Relaxed structures: GaAs0.1875Sb0.8125/In0.5625Al0.4375As on GaSb(001)

Each layer is strained to the substrate's lattice, and an alloy is one quasirandom cell.

A superlattice of the two layers (Al11As29Ga24In13Sb19), relaxed in r2SCAN:
96
Lattice="8.6394 0 0 0 8.6394 0 0 0 34.8342" pbc="T T T"
Ga 8.618 4.336 0.696
Ga 0.069 8.628 0.735
Ga 4.243 0.012 0.819
Ga 4.336 4.312 0.761
As 2.125 0.023 2.181
Sb 6.508 0 2.233
Sb 2.131 4.303 2.204
Sb 6.506 4.317 2.286
Ga 2.143 6.58 3.579
Ga 2.068 2.067 3.67
Ga 6.594 2.126 3.796
Ga 6.491 6.508 3.751
As 0.049 2.115 5.179
Sb 4.293 2.122 5.166
Sb 0.049 6.505 5.188
Sb 4.269 6.518 5.171
Ga 0.034 4.211 6.566
Ga 4.302 4.315 6.635
Ga 4.212 0.006 6.741
Ga 0.099 0.087 6.667
As 2.142 0.018 8.13
Sb 6.49 0.016 8.124
Sb 2.149 4.302 8.138
Sb 6.502 4.301 8.13
Ga 2.141 6.581 9.547
Ga 2.156 2.057 9.565
Ga 6.5 6.504 9.65
Ga 6.48 2.135 9.674
Sb 0.039 2.115 11.144
Sb 4.279 2.122 11.13
Sb 0.038 6.524 11.149
Sb 4.285 6.515 11.135
Ga 0.035 4.317 12.594
Ga 4.286 4.301 12.612
Ga 0.1 0.003 12.747
Ga 4.216 0.02 12.729
Sb 6.494 4.288 14.093
As 2.163 0.02 14.18
Sb 6.472 0.022 14.16
Sb 2.146 4.306 14.157
Ga 6.453 6.46 15.586
Ga 2.183 6.574 15.563
Ga 2.087 2.074 15.652
Ga 6.561 2.166 15.711
Sb 8.636 6.512 17.028
As 0.016 2.12 17.07
Sb 4.321 6.418 17.128
Sb 4.309 2.215 17.158
In 0.002 4.248 18.637
In 8.612 0.063 18.745
Al 4.315 4.326 18.761
In 4.349 8.627 18.827
As 6.411 4.302 20.141
As 2.228 4.396 20.101
As 2.139 8.562 20.271
As 6.502 0.02 20.36
Al 2.153 6.426 21.531
Al 6.486 6.422 21.525
In 2.172 2.212 21.617
Al 6.468 2.222 21.574
As 4.325 6.372 22.821
As 8.635 6.36 22.837
As 4.445 2.262 22.991
As 8.517 2.272 22.974
Al 4.356 4.364 24.301
Al 8.604 4.357 24.312
In 4.36 8.59 24.311
In 8.595 8.597 24.324
As 2.164 4.328 25.55
As 6.476 4.444 25.669
As 2.171 0.005 25.764
As 6.463 8.536 25.887
In 2.185 2.235 27.183
In 6.46 2.231 27.185
In 2.183 6.419 27.179
Al 6.464 6.426 27.179
As 8.528 6.448 28.536
As 4.44 6.352 28.623
As 0.001 2.182 28.664
As 4.325 2.284 28.748
Al 4.363 4.359 30.121
In 8.589 4.361 30.139
In 4.358 8.598 30.069
In 8.596 8.591 30.08
As 2.265 4.452 31.46
As 2.163 8.517 31.526
As 6.367 4.329 31.635
As 6.47 8.635 31.659
In 2.179 2.184 32.847
Al 6.455 2.154 32.932
Al 2.189 6.465 32.902
Al 6.45 6.489 32.949
As 0.015 6.478 34.19
As 4.389 2.145 34.313
As 8.564 2.163 34.255
As 4.303 6.496 34.286
